Relaxed crystal structures

Mn3Ni4Al (Im-3m), relaxed in r2SCAN:
{"group": "Im-3m", "cell": {"a": 5.815}, "sites": [["Al", "2a", 0, 0, 0], ["Mn", "6b", 0, 0.5, 0.5], ["Ni", "8c", 0.25, 0.25, 0.25]]}

Mn7Ni8Be (Pm-3m), relaxed in r2SCAN:
{"group": "Pm-3m", "cell": {"a": 5.77}, "sites": [["Be", "1a", 0, 0, 0], ["Mn", "1b", 0.5, 0.5, 0.5], ["Mn", "3c", 0, 0.5, 0.5], ["Mn", "3d", 0.5, 0, 0], ["Ni", "8g", 0.2444, 0.2444, 0.2444]]}

Mn3CoNi2 (P4/mmm), relaxed in r2SCAN:
{"group": "P4/mmm", "cell": {"a": 2.893, "c": 8.712}, "sites": [["Co", "1a", 0, 0, 0], ["Ni", "2g", 0, 0, 0.3331], ["Mn", "2h", 0.5, 0.5, 0.1611], ["Mn", "1d", 0.5, 0.5, 0.5]]}

Mn5FeCo2Ni4 (P4/mmm), relaxed in r2SCAN:
{"group": "P4/mmm", "cell": {"a": 4.1, "c": 8.635}, "sites": [["Co", "2f", 0, 0.5, 0], ["Ni", "4i", 0, 0.5, 0.3386], ["Mn", "2g", 0, 0, 0.1621], ["Mn", "2h", 0.5, 0.5, 0.1624], ["Mn", "1b", 0, 0, 0.5], ["Fe", "1d", 0.5, 0.5, 0.5]]}

Mn2FeCoNi2 (P4mm), relaxed in r2SCAN:
{"group": "P4mm", "cell": {"a": 2.895, "c": 8.671}, "sites": [["Co", "1a", 0, 0, 0], ["Fe", "1b", 0.5, 0.5, 0.1523], ["Ni", "1a", 0, 0, 0.3144], ["Mn", "1b", 0.5, 0.5, 0.4862], ["Ni", "1a", 0, 0, 0.655], ["Mn", "1b", 0.5, 0.5, 0.8258]]}

Mn3Fe3Co2Ni4 (P4/mmm), relaxed in r2SCAN:
{"group": "P4/mmm", "cell": {"a": 2.836, "c": 17.825}, "sites": [["Fe", "1c", 0.5, 0.5, 0], ["Co", "2g", 0, 0, 0.0803], ["Fe", "2h", 0.5, 0.5, 0.159], ["Ni", "2g", 0, 0, 0.2389], ["Mn", "2h", 0.5, 0.5, 0.3282], ["Ni", "2g", 0, 0, 0.4137], ["Mn", "1d", 0.5, 0.5, 0.5]]}

Mn7Fe2Co3Ni6 (P4/mmm), relaxed in r2SCAN:
{"group": "P4/mmm", "cell": {"a": 2.891, "c": 26.179}, "sites": [["Co", "1a", 0, 0, 0], ["Fe", "2h", 0.5, 0.5, 0.0538], ["Co", "2g", 0, 0, 0.1053], ["Mn", "2h", 0.5, 0.5, 0.1616], ["Ni", "2g", 0, 0, 0.2186], ["Mn", "2h", 0.5, 0.5, 0.2745], ["Ni", "2g", 0, 0, 0.331], ["Mn", "2h", 0.5, 0.5, 0.3873], ["Ni", "2g", 0, 0, 0.4436], ["Mn", "1d", 0.5, 0.5, 0.5]]}

Mn3Fe2CoNi3 (P4mm), relaxed in r2SCAN:
{"group": "P4mm", "cell": {"a": 2.876, "c": 26.33}, "sites": [["Fe", "1a", 0, 0, 0], ["Fe", "1b", 0.5, 0.5, 0.0536], ["Co", "1a", 0, 0, 0.1078], ["Fe", "1b", 0.5, 0.5, 0.1592], ["Ni", "1a", 0, 0, 0.2128], ["Mn", "1b", 0.5, 0.5, 0.2708], ["Ni", "1a", 0, 0, 0.3275], ["Mn", "1b", 0.5, 0.5, 0.3844], ["Ni", "1a", 0, 0, 0.4413], ["Mn", "1b", 0.5, 0.5, 0.498], ["Ni", "1a", 0, 0, 0.5548], ["Mn", "1b", 0.5, 0.5, 0.6113], ["Ni", "1a", 0, 0, 0.6679], ["Mn", "1b", 0.5, 0.5, 0.7245], ["Ni", "1a", 0, 0, 0.7804], ["Mn", "1b", 0.5, 0.5, 0.8374], ["Co", "1a", 0, 0, 0.8932], ["Fe", "1b", 0.5, 0.5, 0.9444]]}

Mn3Fe2CoNi3 (P4mm), relaxed in r2SCAN:
{"group": "P4mm", "cell": {"a": 2.861, "c": 26.629}, "sites": [["Co", "1a", 0, 0, 0], ["Fe", "1b", 0.5, 0.5, 0.0517], ["Co", "1a", 0, 0, 0.1056], ["Fe", "1b", 0.5, 0.5, 0.1573], ["Ni", "1a", 0, 0, 0.2104], ["Mn", "1b", 0.5, 0.5, 0.269], ["Ni", "1a", 0, 0, 0.3257], ["Mn", "1b", 0.5, 0.5, 0.3826], ["Ni", "1a", 0, 0, 0.4396], ["Mn", "1b", 0.5, 0.5, 0.496], ["Ni", "1a", 0, 0, 0.553], ["Mn", "1b", 0.5, 0.5, 0.6092], ["Ni", "1a", 0, 0, 0.6656], ["Mn", "1b", 0.5, 0.5, 0.722], ["Ni", "1a", 0, 0, 0.7774], ["Mn", "1b", 0.5, 0.5, 0.8341], ["Fe", "1a", 0, 0, 0.8928], ["Fe", "1b", 0.5, 0.5, 0.9466]]}

Mn3Fe2CoNi3 (Cmmm), relaxed in r2SCAN:
{"group": "Cmmm", "cell": {"a": 4.09, "b": 36.818, "c": 2.892}, "sites": [["Fe", "2a", 0, 0, 0], ["Fe", "2c", 0.5, 0, 0.5], ["Fe", "4i", 0, 0.4462, 0], ["Co", "4j", 0, 0.0537, 0.5], ["Mn", "4i", 0, 0.1091, 0], ["Ni", "4j", 0, 0.3909, 0.5], ["Mn", "4i", 0, 0.3346, 0], ["Ni", "4j", 0, 0.1656, 0.5], ["Mn", "4i", 0, 0.2218, 0], ["Ni", "4j", 0, 0.2782, 0.5]]}

Mn3Fe3Co2Ni4 (Pmm2), relaxed in r2SCAN:
{"group": "Pmm2", "cell": {"a": 2.873, "b": 4.078, "c": 12.23}, "sites": [["Fe", "1a", 0, 0, 0], ["Co", "1d", 0.5, 0.5, 0.0011], ["Fe", "1b", 0, 0.5, 0.1606], ["Co", "1c", 0.5, 0, 0.1642], ["Fe", "1a", 0, 0, 0.3263], ["Ni", "1d", 0.5, 0.5, 0.3222], ["Mn", "1b", 0, 0.5, 0.4925], ["Ni", "1c", 0.5, 0, 0.4905], ["Mn", "1a", 0, 0, 0.6624], ["Ni", "1d", 0.5, 0.5, 0.6624], ["Mn", "1b", 0, 0.5, 0.8318], ["Ni", "1c", 0.5, 0, 0.8342]]}

Mn3Fe3Co2Ni4 (P4mm), relaxed in r2SCAN:
{"group": "P4mm", "cell": {"a": 4.08, "c": 8.614}, "sites": [["Co", "2c", 0.5, 0, 0], ["Fe", "1a", 0, 0, 0.1582], ["Fe", "1b", 0.5, 0.5, 0.1583], ["Ni", "2c", 0.5, 0, 0.321], ["Mn", "1a", 0, 0, 0.4936], ["Mn", "1b", 0.5, 0.5, 0.4949], ["Ni", "2c", 0.5, 0, 0.6667], ["Mn", "1a", 0, 0, 0.8312], ["Fe", "1b", 0.5, 0.5, 0.8369]]}
